Relaxed structures: P42/mnm SnO2(101) on P21212 As2SO6(001)

2 cells of SnO2(101) on 1 of As2SO6(001), with [010] along [100]; the film is strained by +0.1% and −2.9% in the plane and +1.2% along its normal. The learned potential PET-MAD placed the film on the substrate, for up to three pairs of terminations. DFT then relaxed up to 6 Å on each side of the interface, with the rest of the substrate held and the rest of the film rigid, and the same atoms of each slab alone.

The interface (16 As, 104 O, 8 S and 28 Sn atoms), relaxed in r2SCAN+rVV10:
156
Lattice="4.6138 0 0 0 11.4766 0 0 0 50.4" pbc="T T F"
O 2.846 4.641 6.747
O 1.692 6.801 6.74
As 3.345 2.289 7.534
S 2.292 5.737 7.497
As 1.267 9.22 7.533
O 0.397 2.791 7.798
O 4.209 8.739 7.795
O 3.558 0.543 8.355
O 3.41 6.267 8.408
O 1.085 10.937 8.385
O 1.244 5.235 8.504
O 2.7 2.986 9.045
O 1.915 8.481 9.022
S 0.002 0.009 9.314
As 1.04 3.545 9.31
As 3.581 7.932 9.285
O 0.572 1.081 10.105
O 4.017 10.431 10.1
O 2.887 4.669 11.413
O 1.727 6.805 11.409
S 2.307 5.738 12.19
As 3.384 2.21 12.257
As 1.23 9.267 12.257
O 0.434 2.746 12.536
O 4.18 8.73 12.536
O 1.231 5.212 13.128
O 3.383 6.265 13.128
O 3.538 0.527 13.156
O 1.076 10.95 13.156
O 2.741 2.992 13.749
O 1.873 8.485 13.749
As 1.077 3.529 14.028
As 3.537 7.948 14.028
S 0 0 14.094
O 0.577 1.068 14.874
O 4.036 10.409 14.874
O 2.884 4.671 16.076
O 1.729 6.806 16.076
As 3.384 2.21 16.922
S 2.307 5.738 16.855
As 1.23 9.267 16.922
O 0.434 2.746 17.2
O 4.18 8.73 17.2
O 3.538 0.527 17.821
O 1.231 5.212 17.793
O 3.383 6.265 17.793
O 1.076 10.95 17.821
O 2.741 2.992 18.413
O 1.873 8.485 18.413
As 1.077 3.529 18.692
As 3.537 7.948 18.692
S 0 0 18.759
O 0.573 1.078 19.537
O 4.031 10.405 19.534
O 2.284 6.294 20.459
O 2.951 4.069 21.161
S 2.206 5.354 21.533
O 0.859 5.024 21.942
As 0.702 9.153 22.044
As 2.827 2.407 22.165
O 3.718 8.399 22.154
O 2.791 11.14 22.697
O 4.484 2.405 22.771
O 2.999 5.829 22.772
O 1.381 7.905 23.122
O 0.38 10.461 23.432
As 3.038 7.519 23.57
O 2.182 3.181 23.668
S 3.594 10.885 23.858
As 0.471 3.651 23.961
O 3.703 0.626 24.683
O 3.086 9.739 24.683
O 0.671 2.778 25.703
O 1.363 5.535 25.742
O 0.852 8.382 25.794
O 1.385 11.383 25.958
Sn 4.542 1.004 26.6
Sn 2.107 9.695 26.626
Sn 2.091 3.984 26.718
Sn 0.102 6.842 26.7
O 3.061 2.272 27.343
O 3.669 5.12 27.394
O 3.143 7.972 27.423
O 3.608 10.837 27.482
O 0.736 0.981 28.532
O 1.295 3.765 28.537
O 0.879 6.592 28.545
O 1.3 9.487 28.523
Sn 2.224 2.092 29.307
Sn 4.5 4.992 29.336
Sn 2.257 7.881 29.317
Sn 4.529 10.736 29.311
O 3.134 0.48 30.16
O 3.586 3.352 30.15
O 3.151 6.231 30.164
O 3.611 9.106 30.172
O 1.281 1.982 31.158
O 0.859 4.853 31.158
O 1.281 7.721 31.158
O 0.859 10.592 31.158
Sn 2.224 0.363 32.008
Sn 4.531 3.232 32.008
Sn 2.224 6.101 32.008
Sn 4.531 8.97 32.008
O 3.588 1.61 32.857
O 3.165 4.477 32.857
O 3.588 7.349 32.857
O 3.165 10.216 32.857
O 1.281 0.188 33.847
O 0.859 3.059 33.847
O 1.281 5.926 33.847
O 0.859 8.798 33.847
Sn 4.531 1.438 34.697
Sn 2.224 4.307 34.697
Sn 4.531 7.176 34.697
Sn 2.224 10.045 34.697
O 3.165 2.683 35.546
O 3.588 5.555 35.546
O 3.165 8.421 35.546
O 3.588 11.293 35.546
O 0.859 1.265 36.536
O 1.281 4.133 36.536
O 0.859 7.004 36.536
O 1.281 9.871 36.536
Sn 2.224 2.513 37.386
Sn 4.531 5.382 37.386
Sn 2.224 8.251 37.386
Sn 4.531 11.12 37.386
O 3.165 0.889 38.235
O 3.588 3.761 38.235
O 3.165 6.628 38.235
O 3.588 9.499 38.235
O 1.292 2.375 39.224
O 0.847 5.245 39.224
O 1.292 8.113 39.224
O 0.847 10.983 39.224
Sn 2.193 0.75 40.078
Sn 4.562 3.62 40.079
Sn 2.193 6.489 40.078
Sn 4.562 9.359 40.079
O 3.612 1.976 40.841
O 3.142 4.844 40.84
O 3.612 7.714 40.841
O 3.142 10.582 40.84
O 1.328 0.607 41.992
O 0.812 3.479 41.993
O 1.328 6.345 41.992
O 0.812 9.217 41.993
Sn 4.353 1.774 42.727
Sn 2.404 4.643 42.726
Sn 4.353 7.513 42.727
Sn 2.404 10.381 42.726
O 3.68 0.15 43.629
O 3.073 3.018 43.626
O 3.68 5.889 43.629
O 3.073 8.756 43.626

The strained slab of P42/mnm SnO2(101) alone (56 O and 28 Sn atoms), relaxed in r2SCAN+rVV10:
84
Lattice="4.6138 0 0 0 11.4766 0 0 0 32" pbc="T T F"
O 0.785 2.697 7.079
O 1.388 5.566 7.079
O 0.785 8.435 7.08
O 1.388 11.305 7.079
Sn 0.111 1.074 7.974
Sn 2.062 3.943 7.975
Sn 0.111 6.812 7.975
Sn 2.062 9.681 7.975
O 3.133 2.24 8.705
O 3.656 5.107 8.704
O 3.131 7.978 8.704
O 3.655 10.847 8.705
O 0.851 0.882 9.853
O 1.323 3.752 9.853
O 0.851 6.621 9.853
O 1.324 9.49 9.853
Sn 2.271 2.104 10.622
Sn 4.517 4.973 10.622
Sn 2.271 7.842 10.622
Sn 4.518 10.711 10.621
O 3.17 0.475 11.47
O 3.618 3.344 11.47
O 3.17 6.213 11.47
O 3.618 9.082 11.47
O 1.298 1.963 12.462
O 0.876 4.834 12.461
O 1.298 7.701 12.462
O 0.876 10.572 12.461
Sn 2.241 0.343 13.312
Sn 4.548 3.212 13.312
Sn 2.241 6.081 13.312
Sn 4.548 8.951 13.312
O 3.605 1.591 14.161
O 3.182 4.458 14.161
O 3.605 7.329 14.161
O 3.182 10.196 14.161
O 1.298 0.169 15.15
O 0.876 3.04 15.15
O 1.298 5.907 15.15
O 0.876 8.778 15.15
Sn 4.548 1.418 16
Sn 2.241 4.287 16.001
Sn 4.548 7.157 16
Sn 2.241 10.026 16.001
O 3.182 2.664 16.849
O 3.605 5.535 16.85
O 3.182 8.402 16.849
O 3.605 11.273 16.85
O 0.876 1.246 17.839
O 1.298 4.113 17.839
O 0.876 6.984 17.839
O 1.298 9.851 17.839
Sn 2.241 2.493 18.689
Sn 4.548 5.363 18.689
Sn 2.241 8.232 18.689
Sn 4.548 11.101 18.689
O 3.182 0.87 19.538
O 3.605 3.741 19.539
O 3.182 6.608 19.538
O 3.605 9.479 19.539
O 1.309 2.355 20.528
O 0.864 5.226 20.528
O 1.309 8.094 20.528
O 0.864 10.964 20.528
Sn 2.21 0.731 21.382
Sn 4.579 3.601 21.382
Sn 2.21 6.469 21.382
Sn 4.579 9.339 21.382
O 3.629 1.956 22.145
O 3.159 4.824 22.144
O 3.629 7.694 22.145
O 3.159 10.563 22.144
O 1.346 0.587 23.296
O 0.829 3.459 23.297
O 1.346 6.326 23.296
O 0.829 9.197 23.297
Sn 4.37 1.755 24.03
Sn 2.422 4.623 24.029
Sn 4.37 7.493 24.03
Sn 2.422 10.362 24.029
O 3.697 0.131 24.932
O 3.09 2.998 24.93
O 3.697 5.869 24.932
O 3.09 8.736 24.93
